Relaxed point defects in MgHg4Se5 (I-4m2)

Each is one defect in a periodic cell, named by the atoms that it adds and removes. Nearby atoms may have rearranged, and its site needn't be the most stable one. Unless it was free, the lattice is the bulk crystal's, which may come from another functional.

One interstitial Zn atom (Hg20Mg5Se25Zn, charge +2), relaxed in r2SCAN+rVV10:
51
Lattice="8.6445 4.3223 0 4.3223 -8.6445 0 2.1611 2.1611 -15.1893" pbc="T T T"
Mg 6.493 -2.161 -15.181
Mg 6.432 2.139 -15.17
Mg 10.825 2.106 -15.179
Mg 2.217 2.17 -15.176
Zn 8.643 4.303 -15.17
Se 6.536 -4.32 -13.83
Se 10.869 -4.315 -13.79
Se 6.442 -0.012 -13.821
Se 10.807 -0.012 -13.795
Se 10.74 4.302 -13.793
Hg 8.623 -0.048 -12.316
Hg 13.001 -0.007 -12.329
Hg 8.435 -4.273 -12.029
Hg 4.533 -0.074 -12.027
Hg 8.643 4.293 -11.923
Se 4.28 -2.256 -10.666
Se 12.989 -2.086 -10.674
Se 8.63 2.04 -10.661
Se 4.314 2.15 -10.673
Se 8.674 -2.105 -10.642
Hg 6.478 -6.48 -9.085
Hg 6.463 -2.188 -9.146
Hg 10.857 -2.148 -9.099
Hg 10.765 2.132 -9.086
Hg 6.476 2.158 -9.103
Se 6.468 -4.313 -7.573
Se 10.81 -4.323 -7.593
Se 2.161 -0.013 -7.602
Se 6.467 -0.025 -7.601
Se 10.828 -0.015 -7.548
Hg 8.651 -4.339 -6.08
Hg 4.322 0.011 -6.071
Hg 8.624 -0.011 -6.092
Hg 8.647 4.279 -6.071
Hg 4.334 -4.331 -5.989
Se 4.37 -6.535 -4.497
Se 8.639 -2.171 -4.508
Se 4.258 -2.134 -4.49
Se 8.729 2.128 -4.514
Se 4.222 2.163 -4.513
Hg 6.475 2.131 -3.246
Hg 6.444 -2.392 -3.12
Hg 10.829 -1.989 -3.106
Hg 6.455 -6.488 -2.863
Hg 2.162 -2.215 -2.859
Se 10.831 -4.405 -1.378
Se 2.166 -0.023 -1.379
Se 6.468 0.051 -1.369
Se 6.486 -4.308 -1.346
Se 10.815 -0.059 -1.337
Mg 8.639 -4.283 0
